Relaxed structures from a DFT study of a neutral Al atom on Si's site in Cl-covered Si(110)

They can include metastable forms and reference structures, such as a clean host or a free molecule. Learned potentials proposed many of the starting structures, and made any amorphous part.

A slab (AlCl12H12Si107, net moment 1 μB), relaxed in r2SCAN+rVV10 with the first 24 atoms held:
132
Lattice="11.5311 0 0 0 10.8716 0 0 0 30" pbc="T T F"
H 0 0.499 6
H 3.844 0.499 6
H 7.687 0.499 6
H 1.922 3.578 6
H 5.766 3.578 6
H 9.609 3.578 6
H 0 5.934 6
H 3.844 5.934 6
H 7.687 5.934 6
H 1.922 9.014 6
H 5.766 9.014 6
H 9.609 9.014 6
Si 0 1.359 7.217
Si 3.844 1.359 7.217
Si 7.687 1.359 7.217
Si 1.922 2.718 7.217
Si 5.766 2.718 7.217
Si 9.609 2.718 7.217
Si 0 6.795 7.217
Si 3.844 6.795 7.217
Si 7.687 6.795 7.217
Si 1.922 8.154 7.217
Si 5.766 8.154 7.217
Si 9.609 8.154 7.217
Si 3.843 -0.001 9.129
Si 7.688 -0.001 9.129
Si 1.922 4.077 9.132
Si 5.766 4.076 9.132
Si 9.609 4.077 9.132
Si 0 5.435 9.129
Si 3.844 5.434 9.127
Si 7.687 5.434 9.127
Si 1.922 9.513 9.132
Si 5.766 9.514 9.131
Si 9.609 9.513 9.132
Si 0 10.87 9.128
Si 0 1.358 11.045
Si 3.843 1.358 11.048
Si 7.688 1.359 11.048
Si 0 6.795 11.047
Si 3.844 6.795 11.041
Si 7.687 6.795 11.041
Si 1.921 2.717 11.054
Si 5.765 2.717 11.054
Si 9.61 2.717 11.054
Si 1.922 8.154 11.054
Si 5.766 8.155 11.052
Si 9.609 8.154 11.054
Si 0 0 12.963
Si 3.843 0.001 12.969
Si 7.688 0.001 12.969
Si 1.922 4.077 12.978
Si 5.765 4.074 12.979
Si 9.609 4.076 12.978
Si 0 5.436 12.965
Si 3.844 5.435 12.956
Si 7.687 5.435 12.957
Si 1.922 9.512 12.98
Si 5.765 9.513 12.977
Si 9.609 9.512 12.98
Si 0 1.362 14.878
Si 3.844 1.36 14.889
Si 7.687 1.36 14.888
Si 1.922 2.72 14.906
Si 5.765 2.719 14.91
Si 9.609 2.72 14.906
Si 0 6.794 14.884
Si 3.843 6.793 14.871
Si 7.687 6.793 14.871
Si 1.922 8.153 14.907
Si 5.765 8.152 14.901
Si 9.609 8.153 14.907
Si 0 0.002 16.79
Si 3.844 0.001 16.806
Si 7.687 0.001 16.805
Si 1.921 4.073 16.839
Si 5.765 4.07 16.844
Si 9.61 4.073 16.84
Si 0 5.435 16.799
Si 3.844 5.431 16.779
Si 7.686 5.431 16.78
Si 1.92 9.515 16.837
Si 5.765 9.514 16.828
Si 9.612 9.516 16.836
Si 0 1.354 18.703
Si 3.852 1.364 18.718
Si 7.679 1.364 18.716
Si 0 6.797 18.71
Si 3.836 6.81 18.668
Si 7.695 6.811 18.668
Si 1.924 2.703 18.77
Si 5.765 2.729 18.795
Si 9.607 2.703 18.771
Si 1.919 8.157 18.772
Si 5.765 8.151 18.754
Si 9.612 8.157 18.771
Si 3.857 5.414 20.523
Si 7.675 5.415 20.523
Si 0 5.391 20.58
Si -0.001 10.833 20.583
Si 3.85 10.865 20.614
Si 7.678 10.865 20.611
Si 1.937 4.076 20.696
Si 5.767 4.085 20.73
Si 9.594 4.077 20.696
Si 1.932 9.511 20.72
Si 5.764 9.518 20.687
Si 9.598 9.512 20.719
Si 11.53 1.34 22.438
Si -0.001 6.769 22.436
Si 3.855 6.771 22.39
Si 7.676 6.771 22.39
Si 3.877 1.332 22.508
Si 7.655 1.332 22.504
Si 5.765 8.073 22.548
Si 1.938 2.647 22.583
Si 9.591 2.649 22.584
Si 1.928 8.049 22.585
Si 9.602 8.05 22.584
Al 5.762 2.897 22.901
Cl 3.938 5.549 24.042
Cl 7.595 5.552 24.044
Cl 11.53 0.205 24.139
Cl 3.747 0.179 24.194
Cl 7.777 0.18 24.19
Cl 11.529 5.668 24.161
Cl 5.764 8.586 24.541
Cl 1.895 3.154 24.575
Cl 9.636 3.153 24.577
Cl 1.921 8.518 24.591
Cl 9.607 8.521 24.59
Cl 5.772 3.039 25.015

A slab (AlCl12H12Si107, net moment 1 μB), relaxed in r2SCAN+rVV10 with the first 24 atoms held:
132
Lattice="11.5311 0 0 0 10.8716 0 0 0 30" pbc="T T F"
H 0 0.499 6
H 3.844 0.499 6
H 7.687 0.499 6
H 1.922 3.578 6
H 5.766 3.578 6
H 9.609 3.578 6
H 0 5.934 6
H 3.844 5.934 6
H 7.687 5.934 6
H 1.922 9.014 6
H 5.766 9.014 6
H 9.609 9.014 6
Si 0 1.359 7.217
Si 3.844 1.359 7.217
Si 7.687 1.359 7.217
Si 1.922 2.718 7.217
Si 5.766 2.718 7.217
Si 9.609 2.718 7.217
Si 0 6.795 7.217
Si 3.844 6.795 7.217
Si 7.687 6.795 7.217
Si 1.922 8.154 7.217
Si 5.766 8.154 7.217
Si 9.609 8.154 7.217
Si 1.922 4.077 9.133
Si 5.765 4.077 9.13
Si 9.609 4.077 9.133
Si 0 5.435 9.129
Si 3.844 5.435 9.128
Si 7.687 5.435 9.128
Si 1.922 9.513 9.132
Si 5.765 9.513 9.132
Si 9.609 9.513 9.132
Si 0 10.871 9.128
Si 3.843 10.87 9.129
Si 7.688 10.87 9.129
Si 0 1.358 11.046
Si 3.844 1.357 11.047
Si 7.687 1.357 11.047
Si 5.765 2.717 11.049
Si 0 6.794 11.047
Si 3.844 6.796 11.045
Si 7.687 6.795 11.045
Si 1.922 2.717 11.054
Si 9.609 2.717 11.054
Si 1.922 8.154 11.054
Si 5.765 8.155 11.054
Si 9.609 8.154 11.054
Si 0 0 12.966
Si 3.843 0 12.968
Si 7.687 0 12.968
Si 1.924 4.075 12.979
Si 5.766 4.074 12.972
Si 9.607 4.075 12.979
Si 0 5.432 12.964
Si 3.845 5.437 12.963
Si 7.686 5.437 12.963
Si 1.922 9.51 12.981
Si 5.765 9.51 12.982
Si 9.609 9.51 12.981
Si 0 1.366 14.878
Si 3.845 1.358 14.888
Si 7.686 1.358 14.888
Si 1.924 2.722 14.909
Si 5.765 2.725 14.901
Si 9.607 2.722 14.909
Si 0 6.786 14.883
Si 3.844 6.788 14.885
Si 7.687 6.788 14.885
Si 1.919 8.148 14.906
Si 9.611 8.149 14.906
Si 5.765 8.151 14.908
Si 0 0.012 16.791
Si 1.923 4.073 16.845
Si 5.765 4.057 16.845
Si 9.607 4.073 16.845
Si 0 5.435 16.803
Si 3.848 5.431 16.801
Si 7.683 5.431 16.8
Si 1.91 9.512 16.832
Si 5.766 9.509 16.839
Si 9.621 9.513 16.832
Si 3.836 10.862 16.797
Si 7.695 10.862 16.797
Si 3.85 1.349 18.704
Si 7.681 1.349 18.704
Si 0 1.36 18.709
Si 0 6.799 18.713
Si 3.83 6.811 18.696
Si 7.701 6.812 18.696
Si 1.929 2.708 18.779
Si 5.765 2.701 18.773
Si 9.602 2.708 18.779
Si 1.915 8.17 18.774
Si 5.766 8.151 18.771
Si 9.616 8.171 18.774
Si 0 5.397 20.582
Si 3.792 5.454 20.57
Si 7.739 5.455 20.569
Si 0 10.85 20.595
Si 3.851 10.865 20.608
Si 7.68 10.865 20.608
Si 1.924 4.08 20.708
Si 9.608 4.08 20.709
Si 1.928 9.52 20.728
Si 5.765 9.521 20.701
Si 9.603 9.52 20.728
Al 5.765 4.071 20.807
Si 0 1.367 22.449
Si 0 6.769 22.441
Si 3.838 6.793 22.443
Si 7.693 6.792 22.442
Si 3.863 1.332 22.511
Si 7.669 1.333 22.512
Si 1.94 2.642 22.588
Si 9.592 2.642 22.588
Si 1.913 8.08 22.616
Si 5.766 8.086 22.57
Si 9.618 8.08 22.616
Si 5.766 2.641 22.774
Cl 3.904 5.636 24.132
Cl 7.628 5.635 24.13
Cl 0 0.243 24.16
Cl 3.714 0.181 24.197
Cl 7.815 0.181 24.198
Cl -0.001 5.653 24.153
Cl 1.923 3.167 24.58
Cl 9.609 3.167 24.581
Cl 1.859 8.544 24.622
Cl 9.672 8.544 24.621
Cl 5.766 8.619 24.559
Cl 5.766 3.024 24.804

A slab (AlCl12H12Si107, net moment 0.9 μB), relaxed in r2SCAN+rVV10 with the first 24 atoms held:
132
Lattice="11.5311 0 0 0 10.8716 0 0 0 30" pbc="T T F"
H 0 0.499 6
H 3.844 0.499 6
H 7.687 0.499 6
H 1.922 3.578 6
H 5.766 3.578 6
H 9.609 3.578 6
H 0 5.934 6
H 3.844 5.934 6
H 7.687 5.934 6
H 1.922 9.014 6
H 5.766 9.014 6
H 9.609 9.014 6
Si 0 1.359 7.217
Si 3.844 1.359 7.217
Si 7.687 1.359 7.217
Si 1.922 2.718 7.217
Si 5.766 2.718 7.217
Si 9.609 2.718 7.217
Si 0 6.795 7.217
Si 3.844 6.795 7.217
Si 7.687 6.795 7.217
Si 1.922 8.154 7.217
Si 5.766 8.154 7.217
Si 9.609 8.154 7.217
Si 0 -0.001 9.13
Si 1.922 4.078 9.132
Si 5.766 4.079 9.127
Si 9.609 4.078 9.132
Si 0 5.435 9.13
Si 3.844 5.436 9.129
Si 7.687 5.436 9.129
Si 1.921 9.512 9.132
Si 5.766 9.512 9.133
Si 9.61 9.512 9.132
Si 3.843 10.87 9.129
Si 7.688 10.87 9.129
Si 0 1.363 11.045
Si 3.845 1.357 11.046
Si 7.686 1.357 11.046
Si 5.766 2.719 11.043
Si 0 6.794 11.049
Si 3.843 6.795 11.048
Si 7.688 6.795 11.048
Si 1.924 2.718 11.053
Si 9.607 2.718 11.053
Si 1.921 8.155 11.055
Si 5.765 8.155 11.057
Si 9.61 8.155 11.055
Si 0 0.01 12.967
Si 3.844 0.005 12.972
Si 7.687 0.005 12.972
Si 1.924 4.072 12.981
Si 5.766 4.07 12.965
Si 9.607 4.072 12.981
Si 0 5.428 12.963
Si 3.845 5.436 12.967
Si 7.686 5.436 12.967
Si 1.919 9.518 12.978
Si 5.766 9.513 12.983
Si 9.613 9.518 12.978
Si 0 1.359 14.892
Si 3.848 1.36 14.893
Si 7.684 1.36 14.893
Si 1.924 2.72 14.913
Si 5.765 2.737 14.901
Si 9.607 2.72 14.913
Si 0 6.78 14.883
Si 3.834 6.804 14.88
Si 7.697 6.804 14.88
Si 1.909 8.155 14.9
Si 5.765 8.157 14.913
Si 9.622 8.155 14.9
Si 0 0 16.81
Si 1.928 4.075 16.846
Si 5.767 4.102 16.809
Si 9.603 4.075 16.846
Si 0 5.432 16.808
Si 3.845 5.449 16.791
Si 7.686 5.449 16.79
Si 1.915 9.494 16.837
Si 5.765 9.512 16.844
Si 9.616 9.495 16.837
Si 3.83 10.861 16.803
Si 7.7 10.861 16.803
Si 3.799 1.324 18.711
Si 7.733 1.323 18.711
Si 0 1.368 18.719
Si 0 6.796 18.721
Si 3.85 6.79 18.717
Si 7.681 6.79 18.717
Si 1.92 2.708 18.779
Al 5.765 2.736 18.827
Si 9.61 2.708 18.779
Si 1.926 8.151 18.789
Si 5.765 8.155 18.78
Si 9.605 8.151 18.788
Si 0 5.409 20.601
Si 3.848 5.431 20.62
Si 7.683 5.432 20.62
Si 0 10.852 20.602
Si 3.831 10.852 20.603
Si 7.699 10.851 20.604
Si 1.931 4.088 20.705
Si 9.6 4.088 20.706
Si 1.916 9.51 20.733
Si 5.765 9.532 20.705
Si 9.615 9.511 20.733
Si 5.766 4.117 20.828
Si 0.001 1.368 22.459
Si 3.855 1.371 22.463
Si 7.676 1.371 22.463
Si 0 6.776 22.475
Si 3.838 6.816 22.473
Si 7.694 6.816 22.473
Si 1.928 2.655 22.58
Si 9.604 2.655 22.581
Si 1.908 8.088 22.618
Si 5.766 8.106 22.586
Si 9.624 8.088 22.618
Si 5.766 2.688 22.672
Cl 0.001 0.29 24.197
Cl 3.81 0.259 24.182
Cl 7.72 0.259 24.183
Cl -0.001 5.695 24.209
Cl 3.878 5.702 24.189
Cl 7.653 5.702 24.19
Cl 1.932 3.195 24.567
Cl 9.599 3.195 24.567
Cl 1.888 8.617 24.606
Cl 5.765 8.638 24.576
Cl 9.644 8.617 24.605
Cl 5.766 3.127 24.686

A slab (AlCl12H12Si107, net moment 0.9 μB), relaxed in r2SCAN+rVV10 with the first 24 atoms held:
132
Lattice="11.5311 0 0 0 10.8716 0 0 0 30" pbc="T T F"
H 0 0.499 6
H 3.844 0.499 6
H 7.687 0.499 6
H 1.922 3.578 6
H 5.766 3.578 6
H 9.609 3.578 6
H 0 5.934 6
H 3.844 5.934 6
H 7.687 5.934 6
H 1.922 9.014 6
H 5.766 9.014 6
H 9.609 9.014 6
Si 0 1.359 7.217
Si 3.844 1.359 7.217
Si 7.687 1.359 7.217
Si 1.922 2.718 7.217
Si 5.766 2.718 7.217
Si 9.609 2.718 7.217
Si 0 6.795 7.217
Si 3.844 6.795 7.217
Si 7.687 6.795 7.217
Si 1.922 8.154 7.217
Si 5.766 8.154 7.217
Si 9.609 8.154 7.217
Si 0 0 9.13
Si 3.843 -0.001 9.13
Si 7.688 -0.001 9.13
Si 1.924 4.077 9.132
Si 5.766 4.079 9.123
Si 9.607 4.077 9.132
Si 0 5.431 9.127
Si 3.844 5.437 9.13
Si 7.687 5.437 9.13
Si 1.921 9.512 9.133
Si 5.766 9.512 9.135
Si 9.61 9.512 9.133
Si 0.001 1.368 11.044
Si 3.845 1.359 11.049
Si 7.687 1.359 11.049
Si 5.765 2.724 11.038
Si 0 6.786 11.047
Si 1.924 2.723 11.056
Si 9.606 2.722 11.057
Si 3.844 6.792 11.052
Si 7.688 6.791 11.053
Si 1.917 8.148 11.052
Si 9.613 8.149 11.052
Si 5.765 8.153 11.058
Si 0 0.017 12.964
Si 1.924 4.076 12.986
Si 5.766 4.06 12.967
Si 9.607 4.076 12.986
Si 0 5.436 12.974
Si 3.847 5.436 12.975
Si 7.683 5.436 12.976
Si 1.909 9.512 12.97
Si 5.766 9.51 12.985
Si 9.623 9.514 12.97
Si 3.833 10.861 12.963
Si 7.697 10.863 12.964
Si 3.845 1.345 14.876
Si 7.686 1.346 14.877
Si 0 1.365 14.893
Si 1.928 2.721 14.917
Si 5.762 2.693 14.868
Si 9.601 2.722 14.917
Si 0.001 6.795 14.896
Si 3.831 6.805 14.89
Si 7.704 6.807 14.89
Si 1.914 8.173 14.905
Si 5.766 8.155 14.914
Si 9.617 8.174 14.904
Si -0.001 0.007 16.811
Si 3.849 0.011 16.814
Si 7.681 0.011 16.814
Si 1.921 4.085 16.847
Si 9.611 4.086 16.847
Si -0.001 5.431 16.812
Si 3.796 5.478 16.807
Si 7.731 5.478 16.807
Si 5.766 9.511 16.845
Al 5.768 4.062 16.869
Si 1.926 9.515 16.851
Si 9.607 9.515 16.851
Si 3.846 1.35 18.746
Si 0 1.368 18.723
Si 7.685 1.351 18.745
Si 0.001 6.799 18.723
Si 3.832 6.807 18.721
Si 7.703 6.808 18.721
Si 1.928 2.716 18.779
Si 9.601 2.717 18.778
Si 5.766 8.15 18.777
Si 1.915 8.167 18.798
Si 9.616 8.168 18.799
Si 5.763 2.688 18.87
Si 0 5.413 20.606
Si 3.847 5.414 20.601
Si 7.684 5.415 20.601
Si 3.831 10.841 20.623
Si 7.699 10.842 20.622
Si 0 10.864 20.615
Si 1.925 4.086 20.708
Si 9.607 4.086 20.708
Si 1.909 9.519 20.734
Si 5.766 9.524 20.702
Si 9.623 9.521 20.734
Si 5.766 4.077 20.763
Si 0.001 1.373 22.474
Si 3.848 1.363 22.479
Si 7.684 1.363 22.479
Si 0 6.782 22.477
Si 3.845 6.795 22.462
Si 7.686 6.795 22.461
Si 1.926 2.659 22.588
Si 5.766 2.666 22.644
Si 9.605 2.659 22.587
Si 1.916 8.078 22.6
Si 5.766 8.092 22.573
Si 9.614 8.079 22.599
Cl 0.001 0.291 24.21
Cl 3.817 0.29 24.221
Cl 7.714 0.289 24.221
Cl -0.001 5.719 24.223
Cl 3.873 5.717 24.201
Cl 7.659 5.717 24.201
Cl 1.929 3.213 24.569
Cl 5.767 3.164 24.641
Cl 9.603 3.212 24.569
Cl 1.917 8.625 24.583
Cl 9.616 8.625 24.582
Cl 5.766 8.653 24.552

A slab (AlCl12H12Si107), relaxed in r2SCAN+rVV10 with the first 24 atoms held:
132
Lattice="11.5311 0 0 0 10.8716 0 0 0 30" pbc="T T F"
H 0 0.499 6
H 3.844 0.499 6
H 7.687 0.499 6
H 1.922 3.578 6
H 5.766 3.578 6
H 9.609 3.578 6
H 0 5.934 6
H 3.844 5.934 6
H 7.687 5.934 6
H 1.922 9.014 6
H 5.766 9.014 6
H 9.609 9.014 6
Si 0 1.359 7.217
Si 3.844 1.359 7.217
Si 7.687 1.359 7.217
Si 1.922 2.718 7.217
Si 5.766 2.718 7.217
Si 9.609 2.718 7.217
Si 0 6.795 7.217
Si 3.844 6.795 7.217
Si 7.687 6.795 7.217
Si 1.922 8.154 7.217
Si 5.766 8.154 7.217
Si 9.609 8.154 7.217
Si 11.53 0.013 9.133
Si 1.925 4.078 9.134
Si 5.768 4.066 9.123
Si 9.608 4.079 9.134
Si 3.846 5.437 9.135
Si 7.683 5.439 9.138
Si 11.53 5.437 9.135
Si 1.912 9.513 9.125
Si 5.766 9.513 9.134
Si 9.623 9.517 9.125
Si 3.831 10.861 9.126
Si 7.696 10.864 9.128
Si 3.846 1.346 11.038
Si 7.685 1.351 11.041
Si 5.756 2.694 11.013
Si 9.616 8.174 11.047
Si 0 1.37 11.058
Si 1.926 2.724 11.059
Si 9.597 2.726 11.06
Si 0.003 6.794 11.06
Si 3.837 6.805 11.055
Si 7.709 6.809 11.055
Si 1.913 8.17 11.05
Si 5.767 8.155 11.056
Si 3.845 0.014 12.983
Si 7.68 0.015 12.983
Si 11.528 0.013 12.984
Si 1.923 4.087 12.983
Al 5.775 4.07 12.994
Si 9.611 4.091 12.983
Si 11.526 5.434 12.984
Si 3.789 5.484 12.985
Si 7.726 5.487 12.984
Si 1.928 9.518 12.985
Si 5.768 9.513 12.981
Si 9.611 9.519 12.985
Si 3.845 1.344 14.931
Si 0.001 1.368 14.911
Si 7.686 1.35 14.926
Si 1.925 2.724 14.908
Si 9.597 2.726 14.905
Si 0.004 6.797 14.908
Si 3.837 6.806 14.912
Si 7.71 6.811 14.91
Si 1.912 8.174 14.923
Si 5.767 8.158 14.907
Si 9.616 8.179 14.926
Si 5.754 2.693 14.979
Si 11.529 0.02 16.843
Si 1.925 4.079 16.833
Si 9.608 4.079 16.833
Si 3.846 5.439 16.832
Si 7.681 5.44 16.828
Si 11.529 5.44 16.834
Si 5.767 9.514 16.831
Si 3.829 10.863 16.847
Si 7.693 10.868 16.844
Si 5.768 4.063 16.871
Si 1.91 9.512 16.854
Si 9.624 9.519 16.853
Si 0.002 1.375 18.763
Si 3.845 1.366 18.762
Si 7.686 1.366 18.761
Si 1.924 2.722 18.759
Si 5.763 2.724 18.798
Si 9.605 2.721 18.757
Si -0.001 6.792 18.762
Si 3.844 6.798 18.754
Si 7.687 6.797 18.752
Si 1.915 8.146 18.769
Si 9.61 8.148 18.767
Si 5.764 8.152 18.753
Si 1.925 4.095 20.665
Si 5.765 4.094 20.702
Si 9.606 4.093 20.664
Si 3.844 5.426 20.663
Si 7.685 5.425 20.66
Si 11.529 5.418 20.666
Si 1.921 9.529 20.67
Si 5.765 9.532 20.656
Si 9.609 9.53 20.669
Si 3.841 10.86 20.665
Si 7.687 10.861 20.665
Si 11.53 10.86 20.661
Si -0.001 1.393 22.524
Si 3.844 1.391 22.533
Si 7.685 1.391 22.533
Si 1.922 2.687 22.527
Si 9.606 2.687 22.527
Si -0.001 6.825 22.527
Si 3.843 6.833 22.522
Si 7.686 6.832 22.519
Si 1.919 8.123 22.534
Si 5.765 8.128 22.519
Si 9.61 8.124 22.533
Si 5.764 2.69 22.565
Cl 3.824 0.581 24.413
Cl 7.704 0.582 24.414
Cl 11.53 0.585 24.404
Cl 1.921 3.482 24.414
Cl 9.61 3.482 24.414
Cl 3.86 6.015 24.398
Cl 7.669 6.013 24.395
Cl 11.529 6.023 24.41
Cl 1.917 8.904 24.427
Cl 5.767 8.924 24.405
Cl 9.612 8.904 24.426
Cl 5.763 3.447 24.468

A slab (AlCl11H12Si107), relaxed in r2SCAN+rVV10 with the first 24 atoms held:
131
Lattice="11.5311 0 0 0 10.8716 0 0 0 30" pbc="T T F"
H 0 0.499 6
H 3.844 0.499 6
H 7.687 0.499 6
H 1.922 3.578 6
H 5.766 3.578 6
H 9.609 3.578 6
H 0 5.934 6
H 3.844 5.934 6
H 7.687 5.934 6
H 1.922 9.014 6
H 5.766 9.014 6
H 9.609 9.014 6
Si 0 1.359 7.217
Si 3.844 1.359 7.217
Si 7.687 1.359 7.217
Si 1.922 2.718 7.217
Si 5.766 2.718 7.217
Si 9.609 2.718 7.217
Si 0 6.795 7.217
Si 3.844 6.795 7.217
Si 7.687 6.795 7.217
Si 1.922 8.154 7.217
Si 5.766 8.154 7.217
Si 9.609 8.154 7.217
Si 0 -0.001 9.128
Si 3.842 -0.001 9.132
Si 7.689 -0.001 9.132
Si 1.922 4.077 9.133
Si 5.766 4.077 9.126
Si 9.609 4.077 9.133
Si 0 5.435 9.132
Si 3.844 5.434 9.126
Si 7.687 5.434 9.126
Si 1.921 9.513 9.131
Si 5.765 9.515 9.131
Si 9.61 9.513 9.132
Si 0 1.359 11.045
Si 5.766 2.712 11.039
Si 3.844 6.799 11.038
Si 7.687 6.799 11.038
Si 3.842 1.356 11.054
Si 7.689 1.356 11.054
Si 1.922 2.717 11.055
Si 9.609 2.717 11.054
Si 0 6.794 11.053
Si 1.92 8.154 11.052
Si 5.765 8.158 11.053
Si 9.611 8.154 11.053
Si 7.686 5.436 12.949
Si 0 0.001 12.964
Si 3.841 -0.001 12.981
Si 1.924 4.078 12.978
Si 5.766 4.075 12.95
Si 9.607 4.078 12.977
Si 0 5.435 12.977
Si 3.845 5.436 12.95
Si 1.919 9.51 12.978
Si 5.765 9.514 12.982
Si 9.612 9.51 12.979
Si 7.69 10.87 12.981
Si 0 1.371 14.874
Si 3.84 1.359 14.905
Si 7.691 1.359 14.905
Si 1.923 2.725 14.907
Si 5.766 2.713 14.865
Si 9.608 2.725 14.906
Si 0 6.787 14.905
Si 3.843 6.791 14.866
Si 7.688 6.792 14.865
Si 1.92 8.149 14.902
Si 9.611 8.149 14.904
Si 5.765 8.152 14.906
Si 0 0.008 16.779
Si 3.838 -0.001 16.834
Si 1.918 4.068 16.848
Si 5.766 4.067 16.775
Si 9.612 4.069 16.846
Si 0 5.438 16.837
Si 3.843 5.429 16.773
Si 7.688 5.43 16.771
Si 1.912 9.519 16.821
Si 5.765 9.519 16.833
Si 9.619 9.519 16.823
Si 7.693 10.87 16.834
Si 3.826 6.838 18.645
Si 7.705 6.84 18.641
Si -0.001 1.32 18.718
Si 5.766 2.685 18.674
Si 3.84 1.344 18.77
Si 7.691 1.343 18.77
Si 1.911 2.688 18.775
Si 9.619 2.689 18.771
Si 0.001 6.805 18.759
Si 1.916 8.177 18.757
Si 5.765 8.172 18.764
Si 9.616 8.176 18.759
Si 5.766 4.167 20.462
Si 3.815 5.412 20.466
Si 7.716 5.413 20.459
Si 11.529 10.789 20.604
Si 3.855 0.028 20.735
Si 7.678 0.024 20.734
Si 1.916 4.055 20.699
Si 9.615 4.058 20.693
Si 0.001 5.406 20.656
Si 1.961 9.502 20.721
Si 5.765 9.537 20.712
Si 9.569 9.494 20.729
Si -0.001 1.316 22.441
Al 5.772 2.815 22.404
Si 3.877 6.696 22.374
Si 7.645 6.69 22.37
Si 0.002 6.798 22.536
Si 5.764 8.035 22.519
Si 3.843 1.432 22.649
Si 7.697 1.428 22.645
Si 1.884 2.632 22.599
Si 9.65 2.638 22.591
Si 1.973 8.025 22.577
Si 9.553 8.013 22.588
Cl 4.041 5.386 23.98
Cl 7.451 5.364 23.963
Cl 11.516 0.175 24.149
Cl 0.018 5.907 24.379
Cl 3.906 0.49 24.477
Cl 7.646 0.482 24.472
Cl 9.772 3.272 24.549
Cl 5.768 8.645 24.481
Cl 9.4 8.632 24.542
Cl 2.13 8.658 24.527
Cl 1.757 3.251 24.562
